Relaxed structures from a DFT study of an adlayer of CH on Ni(111)

They can include metastable forms and reference structures, such as a clean host or a free molecule. Learned potentials proposed many of the starting structures, and made any amorphous part.

A slab (C8H8Ni64, net moment 28.5 μB), relaxed in rev-vdW-DF2 with the first 32 atoms held:
80
Lattice="9.8909 0 0 -4.9455 8.5658 0 0 0 22.5" pbc="T T F"
Ni 0 0 6
Ni 2.473 0 6
Ni 4.946 0 6
Ni 7.418 0 6
Ni -1.236 2.141 6
Ni 1.236 2.141 6
Ni 3.709 2.141 6
Ni 6.182 2.141 6
Ni -2.473 4.283 6
Ni 0 4.283 6
Ni 2.473 4.283 6
Ni 4.946 4.283 6
Ni -3.709 6.424 6
Ni -1.236 6.424 6
Ni 1.236 6.424 6
Ni 3.709 6.424 6
Ni 0 1.428 8.019
Ni 2.473 1.428 8.019
Ni 4.946 1.428 8.019
Ni 7.418 1.428 8.019
Ni -1.236 3.569 8.019
Ni 1.236 3.569 8.019
Ni 3.709 3.569 8.019
Ni 6.182 3.569 8.019
Ni -2.473 5.71 8.019
Ni 0 5.71 8.019
Ni 2.473 5.71 8.019
Ni 4.946 5.71 8.019
Ni -3.709 7.852 8.019
Ni -1.236 7.852 8.019
Ni 1.236 7.852 8.019
Ni 3.709 7.852 8.019
Ni 1.237 0.705 10.028
Ni 3.712 0.714 10.034
Ni 6.192 0.716 10.02
Ni 8.663 0.708 10.041
Ni -0.001 2.852 10.022
Ni 4.941 2.852 10.04
Ni 7.422 2.859 10.019
Ni -1.229 5.011 10.046
Ni 1.24 4.994 10.024
Ni 3.71 4.984 10.032
Ni 6.185 4.993 10.023
Ni 0.012 7.147 10.043
Ni 2.482 7.142 10.027
Ni 4.957 7.129 10.034
Ni 2.454 2.839 10.055
Ni -2.459 7.134 10.052
Ni 8.626 2.143 12.068
Ni 3.704 2.163 12.109
Ni 6.208 2.171 12.055
Ni -2.441 4.279 12.074
Ni 0.019 4.28 12.119
Ni 2.482 4.276 12.089
Ni -3.675 6.404 12.102
Ni 1.285 6.403 12.08
Ni 3.709 6.402 12.063
Ni -2.455 8.563 12.108
Ni 4.975 0.049 12.16
Ni 1.189 2.107 12.208
Ni 4.957 4.286 12.201
Ni -1.162 6.45 12.22
Ni 4.94 8.516 12.16
Ni 2.483 8.555 12.169
C 1.272 0.614 13.315
C 6.23 0.829 13.282
C -0.124 2.883 13.281
C 3.657 3.567 13.283
C 6.281 4.997 13.268
C 0.145 5.668 13.294
C 3.692 7.743 13.293
C -1.238 7.949 13.321
H 1.259 0.589 14.416
H 6.222 0.923 14.38
H -0.228 2.836 14.377
H 3.587 3.522 14.383
H 6.369 5.038 14.367
H 0.24 5.706 14.391
H 3.703 7.664 14.392
H -1.222 7.981 14.421

A slab (C9H9Ni64, net moment 27.9 μB), relaxed in rev-vdW-DF2 with the first 32 atoms held:
82
Lattice="9.8909 0 0 -4.9455 8.5658 0 0 0 22.5" pbc="T T F"
Ni 0 0 6
Ni 2.473 0 6
Ni 4.946 0 6
Ni 7.418 0 6
Ni -1.236 2.141 6
Ni 1.236 2.141 6
Ni 3.709 2.141 6
Ni 6.182 2.141 6
Ni -2.473 4.283 6
Ni 0 4.283 6
Ni 2.473 4.283 6
Ni 4.946 4.283 6
Ni -3.709 6.424 6
Ni -1.236 6.424 6
Ni 1.236 6.424 6
Ni 3.709 6.424 6
Ni 0 1.428 8.019
Ni 2.473 1.428 8.019
Ni 4.946 1.428 8.019
Ni 7.418 1.428 8.019
Ni -1.236 3.569 8.019
Ni 1.236 3.569 8.019
Ni 3.709 3.569 8.019
Ni 6.182 3.569 8.019
Ni -2.473 5.71 8.019
Ni 0 5.71 8.019
Ni 2.473 5.71 8.019
Ni 4.946 5.71 8.019
Ni -3.709 7.852 8.019
Ni -1.236 7.852 8.019
Ni 1.236 7.852 8.019
Ni 3.709 7.852 8.019
Ni 1.232 0.708 10.017
Ni 3.706 0.713 10.033
Ni 6.187 0.717 10.024
Ni 8.658 0.708 10.03
Ni 2.468 2.848 10.04
Ni 0.001 2.864 10.048
Ni 4.948 2.857 10.033
Ni 7.423 2.863 10.023
Ni 3.698 4.985 10.039
Ni 6.187 5.001 10.013
Ni -2.456 7.135 10.043
Ni 0.01 7.144 10.042
Ni 2.474 7.138 10.027
Ni 4.949 7.132 10.027
Ni -1.222 5.005 10.076
Ni 1.235 4.982 10.07
Ni 8.64 2.121 12.044
Ni 2.45 0.009 12.11
Ni 1.215 2.102 12.132
Ni 3.726 2.152 12.092
Ni 6.201 2.159 12.081
Ni 4.966 4.319 12.126
Ni 7.399 4.309 12.136
Ni -3.693 6.445 12.059
Ni 1.277 6.405 12.079
Ni 3.698 6.408 12.057
Ni 4.91 8.534 12.139
Ni 4.955 0.048 12.162
Ni 2.494 4.253 12.213
Ni -1.192 6.479 12.211
Ni 2.469 8.553 12.168
Ni -0.034 4.264 12.36
C 1.208 0.662 13.297
C 6.208 0.793 13.293
C -1.422 3.407 13.307
C 3.828 3.531 13.296
C 6.178 5.093 13.274
C 0.121 5.827 13.341
C 3.691 7.753 13.288
C -1.277 7.983 13.322
C 1.292 3.448 13.371
H 1.214 0.662 14.398
H 6.21 0.892 14.392
H -1.481 3.281 14.399
H 3.851 3.412 14.391
H 6.178 5.172 14.373
H 0.245 5.953 14.428
H 3.708 7.674 14.387
H -1.266 8.017 14.422
H 1.349 3.361 14.466

A slab (C9H9Ni64, net moment 28.1 μB), relaxed in rev-vdW-DF2 with the first 32 atoms held:
82
Lattice="9.8909 0 0 -4.9455 8.5658 0 0 0 22.5" pbc="T T F"
Ni 0 0 6
Ni 2.473 0 6
Ni 4.946 0 6
Ni 7.418 0 6
Ni -1.236 2.141 6
Ni 1.236 2.141 6
Ni 3.709 2.141 6
Ni 6.182 2.141 6
Ni -2.473 4.283 6
Ni 0 4.283 6
Ni 2.473 4.283 6
Ni 4.946 4.283 6
Ni -3.709 6.424 6
Ni -1.236 6.424 6
Ni 1.236 6.424 6
Ni 3.709 6.424 6
Ni 0 1.428 8.019
Ni 2.473 1.428 8.019
Ni 4.946 1.428 8.019
Ni 7.418 1.428 8.019
Ni -1.236 3.569 8.019
Ni 1.236 3.569 8.019
Ni 3.709 3.569 8.019
Ni 6.182 3.569 8.019
Ni -2.473 5.71 8.019
Ni 0 5.71 8.019
Ni 2.473 5.71 8.019
Ni 4.946 5.71 8.019
Ni -3.709 7.852 8.019
Ni -1.236 7.852 8.019
Ni 1.236 7.852 8.019
Ni 3.709 7.852 8.019
Ni 1.239 0.714 10.009
Ni 3.714 0.702 10.022
Ni 6.185 0.711 10.025
Ni 8.655 0.702 10.02
Ni 0.001 2.862 10.034
Ni 2.478 2.862 10.034
Ni 4.95 2.859 10.027
Ni 7.421 2.859 10.028
Ni 6.185 4.997 10.03
Ni -2.465 7.137 10.044
Ni 0.012 7.134 10.049
Ni 2.464 7.135 10.05
Ni 4.943 7.135 10.044
Ni -1.237 5.008 10.057
Ni 1.239 4.98 10.058
Ni 3.714 5.007 10.057
Ni 3.721 2.112 12.038
Ni 8.664 2.111 12.036
Ni 0.038 0.02 12.11
Ni 2.458 0.023 12.116
Ni 6.193 2.146 12.075
Ni 1.246 2.17 12.062
Ni -3.7 6.415 12.064
Ni 4.959 0.015 12.156
Ni 7.429 0.013 12.161
Ni -0.017 4.25 12.201
Ni 2.512 4.25 12.206
Ni 4.963 4.267 12.181
Ni 7.424 4.266 12.189
Ni 1.245 6.381 12.17
Ni -1.232 6.466 12.195
Ni 3.723 6.465 12.191
C 1.244 0.804 13.262
C 6.194 0.787 13.287
C -1.265 3.4 13.295
C 3.766 3.404 13.295
C 6.193 5.076 13.296
C -0.016 5.692 13.337
C 2.506 5.698 13.338
C -1.275 7.963 13.319
C 3.776 7.958 13.318
H 1.243 0.878 14.361
H 6.192 0.887 14.386
H -1.29 3.316 14.393
H 3.798 3.323 14.393
H 6.19 5.18 14.393
H -0.019 5.69 14.438
H 2.509 5.697 14.438
H -1.258 7.997 14.419
H 3.767 7.989 14.418

A slab (C9H9Ni64, net moment 28.8 μB), relaxed in rev-vdW-DF2 with the first 32 atoms held:
82
Lattice="9.8909 0 0 -4.9455 8.5658 0 0 0 22.5" pbc="T T F"
Ni 0 0 6
Ni 2.473 0 6
Ni 4.946 0 6
Ni 7.418 0 6
Ni -1.236 2.141 6
Ni 1.236 2.141 6
Ni 3.709 2.141 6
Ni 6.182 2.141 6
Ni -2.473 4.283 6
Ni 0 4.283 6
Ni 2.473 4.283 6
Ni 4.946 4.283 6
Ni -3.709 6.424 6
Ni -1.236 6.424 6
Ni 1.236 6.424 6
Ni 3.709 6.424 6
Ni 0 1.428 8.019
Ni 2.473 1.428 8.019
Ni 4.946 1.428 8.019
Ni 7.418 1.428 8.019
Ni -1.236 3.569 8.019
Ni 1.236 3.569 8.019
Ni 3.709 3.569 8.019
Ni 6.182 3.569 8.019
Ni -2.473 5.71 8.019
Ni 0 5.71 8.019
Ni 2.473 5.71 8.019
Ni 4.946 5.71 8.019
Ni -3.709 7.852 8.019
Ni -1.236 7.852 8.019
Ni 1.236 7.852 8.019
Ni 3.709 7.852 8.019
Ni 1.228 0.715 10.023
Ni 3.705 0.718 10.028
Ni 6.185 0.719 10.023
Ni 8.65 0.716 10.04
Ni 2.474 2.849 10.04
Ni 0.001 2.859 10.024
Ni -1.245 4.997 10.036
Ni 1.244 4.995 10.041
Ni 3.711 4.982 10.031
Ni 6.195 4.995 10.041
Ni -2.471 7.149 10.022
Ni 0.003 7.141 10.033
Ni 2.469 7.132 10.036
Ni 4.942 7.137 10.029
Ni 4.966 2.847 10.052
Ni 7.42 2.871 10.055
Ni 1.236 6.403 12.041
Ni 2.452 0.033 12.127
Ni 4.921 0.013 12.104
Ni 1.216 2.147 12.147
Ni -1.22 2.151 12.075
Ni 3.732 2.154 12.092
Ni 0.006 4.301 12.097
Ni 4.956 4.298 12.118
Ni 3.696 6.398 12.077
Ni -3.709 6.464 12.052
Ni -1.245 6.48 12.106
Ni 6.223 2.115 12.2
Ni 2.484 4.269 12.192
Ni 2.47 8.524 12.157
Ni 4.92 8.553 12.157
Ni -2.468 4.339 12.396
C 6.136 0.612 13.314
C 1.213 0.712 13.309
C 7.525 2.758 13.346
C 3.782 3.536 13.288
C 1.172 3.587 13.308
C -1.051 5.145 13.335
C 6.024 5.18 13.317
C 3.701 7.759 13.294
C -1.253 7.897 13.29
H 6.146 0.595 14.415
H 1.214 0.716 14.41
H 7.657 2.614 14.431
H 3.788 3.438 14.385
H 1.155 3.561 14.409
H -0.954 5.194 14.43
H 5.931 5.318 14.406
H 3.714 7.683 14.393
H -1.245 7.891 14.391

A slab (C9H9Ni64, net moment 28.6 μB), relaxed in rev-vdW-DF2 with the first 32 atoms held:
82
Lattice="9.8909 0 0 -4.9455 8.5658 0 0 0 22.5" pbc="T T F"
Ni 0 0 6
Ni 2.473 0 6
Ni 4.946 0 6
Ni 7.418 0 6
Ni -1.236 2.141 6
Ni 1.236 2.141 6
Ni 3.709 2.141 6
Ni 6.182 2.141 6
Ni -2.473 4.283 6
Ni 0 4.283 6
Ni 2.473 4.283 6
Ni 4.946 4.283 6
Ni -3.709 6.424 6
Ni -1.236 6.424 6
Ni 1.236 6.424 6
Ni 3.709 6.424 6
Ni 0 1.428 8.019
Ni 2.473 1.428 8.019
Ni 4.946 1.428 8.019
Ni 7.418 1.428 8.019
Ni -1.236 3.569 8.019
Ni 1.236 3.569 8.019
Ni 3.709 3.569 8.019
Ni 6.182 3.569 8.019
Ni -2.473 5.71 8.019
Ni 0 5.71 8.019
Ni 2.473 5.71 8.019
Ni 4.946 5.71 8.019
Ni -3.709 7.852 8.019
Ni -1.236 7.852 8.019
Ni 1.236 7.852 8.019
Ni 3.709 7.852 8.019
Ni 1.233 0.71 10.013
Ni 3.708 0.706 10.017
Ni 6.183 0.715 10.029
Ni 8.652 0.713 10.034
Ni 4.969 2.846 10.046
Ni 0.004 2.854 10.013
Ni 2.482 2.859 10.03
Ni -1.24 4.994 10.046
Ni 1.247 4.99 10.031
Ni 6.193 4.989 10.05
Ni -2.477 7.139 10.03
Ni -0.003 7.141 10.022
Ni 2.47 7.138 10.037
Ni 4.934 7.134 10.046
Ni 7.422 2.865 10.058
Ni 3.72 5 10.053
Ni 3.722 2.111 12.037
Ni 0.018 0.002 12.132
Ni 2.457 0.014 12.134
Ni -1.18 2.15 12.079
Ni 1.243 2.159 12.051
Ni 0.042 4.252 12.06
Ni -1.239 6.449 12.127
Ni 1.201 6.405 12.077
Ni 6.164 6.431 12.054
Ni -0.023 8.565 12.106
Ni 6.234 2.121 12.216
Ni 2.481 4.235 12.199
Ni 4.946 4.246 12.157
Ni 3.658 6.419 12.239
Ni 2.477 8.556 12.152
Ni -2.448 4.326 12.415
C 6.125 0.619 13.315
C 1.228 0.805 13.267
C 3.735 3.411 13.286
C -0.977 5.079 13.314
C 6.028 5.153 13.328
C 2.307 5.676 13.308
C -1.25 7.88 13.296
C 3.756 7.93 13.331
C 7.564 2.74 13.355
H 6.138 0.586 14.416
H 1.233 0.875 14.367
H 7.693 2.575 14.437
H 3.764 3.35 14.385
H -0.809 5.092 14.403
H 5.942 5.287 14.418
H 2.228 5.739 14.406
H -1.241 7.877 14.396
H 3.734 7.966 14.432

A slab (C10H10Ni64, net moment 27.6 μB), relaxed in rev-vdW-DF2 with the first 32 atoms held:
84
Lattice="9.8909 0 0 -4.9455 8.5658 0 0 0 22.5" pbc="T T F"
Ni 0 0 6
Ni 2.473 0 6
Ni 4.946 0 6
Ni 7.418 0 6
Ni -1.236 2.141 6
Ni 1.236 2.141 6
Ni 3.709 2.141 6
Ni 6.182 2.141 6
Ni -2.473 4.283 6
Ni 0 4.283 6
Ni 2.473 4.283 6
Ni 4.946 4.283 6
Ni -3.709 6.424 6
Ni -1.236 6.424 6
Ni 1.236 6.424 6
Ni 3.709 6.424 6
Ni 0 1.428 8.019
Ni 2.473 1.428 8.019
Ni 4.946 1.428 8.019
Ni 7.418 1.428 8.019
Ni -1.236 3.569 8.019
Ni 1.236 3.569 8.019
Ni 3.709 3.569 8.019
Ni 6.182 3.569 8.019
Ni -2.473 5.71 8.019
Ni 0 5.71 8.019
Ni 2.473 5.71 8.019
Ni 4.946 5.71 8.019
Ni -3.709 7.852 8.019
Ni -1.236 7.852 8.019
Ni 1.236 7.852 8.019
Ni 3.709 7.852 8.019
Ni 1.239 0.714 10.001
Ni 3.712 0.706 10.015
Ni 6.184 0.715 10.024
Ni 8.657 0.706 10.014
Ni 0.005 2.866 10.049
Ni 2.475 2.865 10.048
Ni 4.949 2.861 10.021
Ni 7.421 2.862 10.022
Ni 6.184 5.003 10.013
Ni -2.459 7.133 10.031
Ni 0.016 7.133 10.048
Ni 2.462 7.133 10.049
Ni 4.937 7.131 10.031
Ni -1.221 5.001 10.074
Ni 1.239 4.978 10.088
Ni 3.698 5 10.073
Ni 3.743 2.105 12.03
Ni 8.64 2.104 12.028
Ni -3.7 6.446 12.048
Ni 0.021 0.007 12.079
Ni 2.47 0.007 12.083
Ni 4.964 0.021 12.15
Ni 1.245 2.114 12.105
Ni 6.192 2.161 12.096
Ni 4.985 4.301 12.125
Ni 7.393 4.302 12.132
Ni 7.421 0.02 12.152
Ni 1.246 6.396 12.18
Ni -1.23 6.468 12.171
Ni 3.721 6.468 12.171
Ni -0.056 4.233 12.38
Ni 2.544 4.234 12.381
C 1.243 0.685 13.271
C 6.194 0.777 13.291
C -1.446 3.376 13.302
C 3.935 3.381 13.302
C 6.186 5.107 13.27
C -1.275 7.96 13.303
C 3.772 7.958 13.303
C 1.246 3.391 13.414
C -0.026 5.785 13.38
C 2.518 5.786 13.382
H 1.244 0.666 14.371
H 6.192 0.863 14.391
H -1.52 3.24 14.393
H 4.014 3.245 14.393
H 6.183 5.187 14.37
H -1.272 7.998 14.403
H 3.771 7.996 14.402
H 1.246 3.264 14.507
H -0.008 5.858 14.478
H 2.501 5.86 14.479

A slab (C10H10Ni64, net moment 27.8 μB), relaxed in rev-vdW-DF2 with the first 32 atoms held:
84
Lattice="9.8909 0 0 -4.9455 8.5658 0 0 0 22.5" pbc="T T F"
Ni 0 0 6
Ni 2.473 0 6
Ni 4.946 0 6
Ni 7.418 0 6
Ni -1.236 2.141 6
Ni 1.236 2.141 6
Ni 3.709 2.141 6
Ni 6.182 2.141 6
Ni -2.473 4.283 6
Ni 0 4.283 6
Ni 2.473 4.283 6
Ni 4.946 4.283 6
Ni -3.709 6.424 6
Ni -1.236 6.424 6
Ni 1.236 6.424 6
Ni 3.709 6.424 6
Ni 0 1.428 8.019
Ni 2.473 1.428 8.019
Ni 4.946 1.428 8.019
Ni 7.418 1.428 8.019
Ni -1.236 3.569 8.019
Ni 1.236 3.569 8.019
Ni 3.709 3.569 8.019
Ni 6.182 3.569 8.019
Ni -2.473 5.71 8.019
Ni 0 5.71 8.019
Ni 2.473 5.71 8.019
Ni 4.946 5.71 8.019
Ni -3.709 7.852 8.019
Ni -1.236 7.852 8.019
Ni 1.236 7.852 8.019
Ni 3.709 7.852 8.019
Ni 1.238 0.71 10.006
Ni 3.717 0.709 10.008
Ni 6.188 0.712 10.025
Ni 4.965 2.849 10.044
Ni 0.005 2.854 10.022
Ni 7.423 2.859 10.046
Ni 1.248 4.988 10.038
Ni 3.712 5 10.049
Ni 6.181 4.999 10.023
Ni -2.464 7.136 10.02
Ni 0.013 7.129 10.041
Ni 2.465 7.138 10.05
Ni 4.929 7.141 10.031
Ni 8.654 0.732 10.053
Ni 2.47 2.854 10.052
Ni -1.246 4.996 10.05
Ni 3.736 2.1 12.044
Ni -3.715 6.457 12.027
Ni 0.024 0.006 12.108
Ni 2.484 -0.001 12.066
Ni 1.264 2.115 12.135
Ni 0.007 4.279 12.086
Ni -1.25 6.448 12.149
Ni -0.004 8.556 12.106
Ni 2.482 8.563 12.143
Ni 6.206 2.117 12.193
Ni -1.207 2.176 12.22
Ni 2.521 4.242 12.211
Ni -2.494 4.318 12.21
Ni 4.959 4.277 12.171
Ni 1.226 6.38 12.212
Ni 3.709 6.444 12.195
C 1.29 0.65 13.279
C 6.145 0.628 13.314
C 0.127 2.93 13.313
C 3.785 3.395 13.291
C 6.134 5.173 13.286
C -0.099 5.628 13.311
C -1.268 7.921 13.284
C 3.764 7.935 13.315
C 7.41 2.873 13.358
C 2.5 5.69 13.353
H 1.281 0.629 14.38
H 6.162 0.598 14.414
H 0.132 2.966 14.413
H 3.819 3.322 14.391
H 6.096 5.26 14.384
H -0.098 5.59 14.411
H -1.259 7.946 14.384
H 3.746 7.966 14.416
H 7.397 2.884 14.459
H 2.507 5.681 14.454

A slab (C10H10Ni64, net moment 27.9 μB), relaxed in rev-vdW-DF2 with the first 32 atoms held:
84
Lattice="9.8909 0 0 -4.9455 8.5658 0 0 0 22.5" pbc="T T F"
Ni 0 0 6
Ni 2.473 0 6
Ni 4.946 0 6
Ni 7.418 0 6
Ni -1.236 2.141 6
Ni 1.236 2.141 6
Ni 3.709 2.141 6
Ni 6.182 2.141 6
Ni -2.473 4.283 6
Ni 0 4.283 6
Ni 2.473 4.283 6
Ni 4.946 4.283 6
Ni -3.709 6.424 6
Ni -1.236 6.424 6
Ni 1.236 6.424 6
Ni 3.709 6.424 6
Ni 0 1.428 8.019
Ni 2.473 1.428 8.019
Ni 4.946 1.428 8.019
Ni 7.418 1.428 8.019
Ni -1.236 3.569 8.019
Ni 1.236 3.569 8.019
Ni 3.709 3.569 8.019
Ni 6.182 3.569 8.019
Ni -2.473 5.71 8.019
Ni 0 5.71 8.019
Ni 2.473 5.71 8.019
Ni 4.946 5.71 8.019
Ni -3.709 7.852 8.019
Ni -1.236 7.852 8.019
Ni 1.236 7.852 8.019
Ni 3.709 7.852 8.019
Ni 1.241 0.712 10.021
Ni 3.715 0.713 10.01
Ni 6.183 0.716 10.022
Ni 8.67 0.702 10.015
Ni 0.007 2.865 10.049
Ni 4.948 2.863 10.023
Ni 7.424 2.852 10.025
Ni 6.183 4.999 10.014
Ni -2.473 7.134 10.009
Ni 2.465 7.132 10.04
Ni 4.94 7.125 10.041
Ni 2.481 2.869 10.053
Ni -1.227 4.988 10.051
Ni 1.239 4.984 10.084
Ni 3.698 5.002 10.076
Ni 0.012 7.146 10.051
Ni 8.675 2.092 12.049
Ni -1.252 6.44 12.035
Ni 0.063 0.008 12.127
Ni 2.506 0 12.069
Ni 7.437 0.031 12.096
Ni 1.242 2.114 12.064
Ni 3.741 2.118 12.097
Ni 6.193 2.157 12.103
Ni 4.972 4.304 12.101
Ni 7.398 4.271 12.13
Ni -3.682 6.433 12.117
Ni 4.973 0.008 12.193
Ni 1.231 6.419 12.168
Ni 3.707 6.48 12.195
Ni 2.512 4.248 12.393
Ni -0.056 4.268 12.424
C 3.652 0.713 13.291
C 6.268 0.76 13.285
C -1.437 3.369 13.319
C 3.922 3.457 13.335
C 6.178 5.024 13.292
C -0.114 5.91 13.327
C -3.609 7.866 13.279
C 3.728 8.015 13.301
C 1.229 3.342 13.397
C 2.479 5.803 13.386
H 3.627 0.755 14.391
H 6.285 0.864 14.383
H -1.53 3.216 14.406
H 4.013 3.398 14.43
H 6.175 5.021 14.393
H -0.202 6.04 14.417
H -3.599 7.848 14.379
H 3.702 8.034 14.401
H 1.247 3.117 14.475
H 2.431 5.887 14.482

A slab (C10H10Ni64, net moment 27.8 μB), relaxed in rev-vdW-DF2 with the first 32 atoms held:
84
Lattice="9.8909 0 0 -4.9455 8.5658 0 0 0 22.5" pbc="T T F"
Ni 0 0 6
Ni 2.473 0 6
Ni 4.946 0 6
Ni 7.418 0 6
Ni -1.236 2.141 6
Ni 1.236 2.141 6
Ni 3.709 2.141 6
Ni 6.182 2.141 6
Ni -2.473 4.283 6
Ni 0 4.283 6
Ni 2.473 4.283 6
Ni 4.946 4.283 6
Ni -3.709 6.424 6
Ni -1.236 6.424 6
Ni 1.236 6.424 6
Ni 3.709 6.424 6
Ni 0 1.428 8.019
Ni 2.473 1.428 8.019
Ni 4.946 1.428 8.019
Ni 7.418 1.428 8.019
Ni -1.236 3.569 8.019
Ni 1.236 3.569 8.019
Ni 3.709 3.569 8.019
Ni 6.182 3.569 8.019
Ni -2.473 5.71 8.019
Ni 0 5.71 8.019
Ni 2.473 5.71 8.019
Ni 4.946 5.71 8.019
Ni -3.709 7.852 8.019
Ni -1.236 7.852 8.019
Ni 1.236 7.852 8.019
Ni 3.709 7.852 8.019
Ni 1.234 0.716 10.012
Ni 3.705 0.709 10.011
Ni 6.183 0.71 10.024
Ni 8.653 0.708 10.025
Ni 4.948 2.855 10.022
Ni 7.422 2.857 10.027
Ni 6.186 4.999 10.009
Ni -2.457 7.125 10.024
Ni 0.012 7.127 10.034
Ni 2.465 7.139 10.045
Ni 4.948 7.151 10.021
Ni -0.002 2.861 10.063
Ni 2.47 2.864 10.051
Ni -1.219 4.99 10.071
Ni 1.237 4.974 10.086
Ni 3.701 4.99 10.053
Ni 3.727 2.112 12.046
Ni -3.713 6.443 12.034
Ni 3.751 6.451 12.037
Ni 1.259 2.107 12.127
Ni 6.184 2.143 12.095
Ni 8.629 2.084 12.123
Ni 4.99 4.286 12.13
Ni 7.397 4.295 12.117
Ni -2.483 8.542 12.063
Ni 4.946 8.537 12.139
Ni -0.026 8.564 12.111
Ni -1.229 6.436 12.166
Ni 1.25 6.402 12.153
Ni 2.431 8.54 12.182
Ni -0.031 4.226 12.383
Ni 2.553 4.287 12.423
C 1.292 0.651 13.281
C 8.657 0.651 13.312
C 6.09 0.75 13.28
C -1.435 3.446 13.341
C 3.93 3.396 13.32
C 6.197 5.108 13.26
C 2.599 5.93 13.323
C -1.291 7.927 13.289
C 1.266 3.399 13.43
C 0.001 5.784 13.368
H 1.305 0.655 14.381
H 8.666 0.729 14.41
H 6.086 0.859 14.378
H 4.026 3.244 14.407
H -1.522 3.41 14.438
H 6.203 5.185 14.359
H 2.676 6.066 14.413
H -1.282 7.975 14.388
H 1.258 3.264 14.522
H 0.05 5.871 14.464

A slab (C12H12Ni64, net moment 27.5 μB), relaxed in rev-vdW-DF2 with the first 32 atoms held:
88
Lattice="9.8909 0 0 -4.9455 8.5658 0 0 0 22.5" pbc="T T F"
Ni 0 0 6
Ni 2.473 0 6
Ni 4.946 0 6
Ni 7.418 0 6
Ni -1.236 2.141 6
Ni 1.236 2.141 6
Ni 3.709 2.141 6
Ni 6.182 2.141 6
Ni -2.473 4.283 6
Ni 0 4.283 6
Ni 2.473 4.283 6
Ni 4.946 4.283 6
Ni -3.709 6.424 6
Ni -1.236 6.424 6
Ni 1.236 6.424 6
Ni 3.709 6.424 6
Ni 0 1.428 8.019
Ni 2.473 1.428 8.019
Ni 4.946 1.428 8.019
Ni 7.418 1.428 8.019
Ni -1.236 3.569 8.019
Ni 1.236 3.569 8.019
Ni 3.709 3.569 8.019
Ni 6.182 3.569 8.019
Ni -2.473 5.71 8.019
Ni 0 5.71 8.019
Ni 2.473 5.71 8.019
Ni 4.946 5.71 8.019
Ni -3.709 7.852 8.019
Ni -1.236 7.852 8.019
Ni 1.236 7.852 8.019
Ni 3.709 7.852 8.019
Ni 1.248 0.707 10.042
Ni 3.706 0.709 10.021
Ni 6.194 0.714 10.047
Ni 8.65 0.708 10.039
Ni 2.462 2.846 10.024
Ni 0.004 2.862 10.042
Ni 4.955 2.859 10.046
Ni 7.422 2.854 10.021
Ni -1.224 4.99 10.042
Ni 1.234 4.991 10.021
Ni 3.722 4.997 10.046
Ni 6.178 4.991 10.039
Ni -2.469 7.145 10.042
Ni -0.011 7.129 10.024
Ni 2.482 7.142 10.046
Ni 4.949 7.137 10.02
Ni -1.227 2.139 12.109
Ni 3.715 2.137 12.055
Ni -2.462 4.278 12.107
Ni 2.478 4.278 12.056
Ni -3.7 6.423 12.108
Ni 1.241 6.42 12.055
Ni -4.935 8.561 12.107
Ni 0.005 8.561 12.056
Ni 6.182 2.133 12.15
Ni 1.266 2.151 12.15
Ni -1.208 6.434 12.151
Ni 3.709 6.416 12.151
Ni 2.509 0.014 12.312
Ni 0.038 4.297 12.311
Ni 4.924 4.263 12.31
Ni 2.45 8.545 12.311
C 1.159 0.733 13.344
C 3.88 0.806 13.299
C 7.456 1.504 13.344
C -0.015 2.769 13.345
C 3.557 3.472 13.297
C 6.277 3.551 13.344
C -1.312 5.014 13.343
C 1.408 5.089 13.298
C 4.984 5.787 13.344
C -2.489 7.054 13.344
C 1.082 7.754 13.297
C 3.802 7.834 13.344
H 1.078 0.709 14.441
H 3.958 0.851 14.395
H 7.513 1.558 14.441
H -0.07 2.716 14.442
H 3.483 3.43 14.394
H 6.36 3.577 14.441
H -1.394 4.993 14.44
H 1.487 5.134 14.394
H 5.041 5.841 14.441
H -2.544 7.002 14.441
H 1.008 7.712 14.394
H 3.885 7.86 14.44
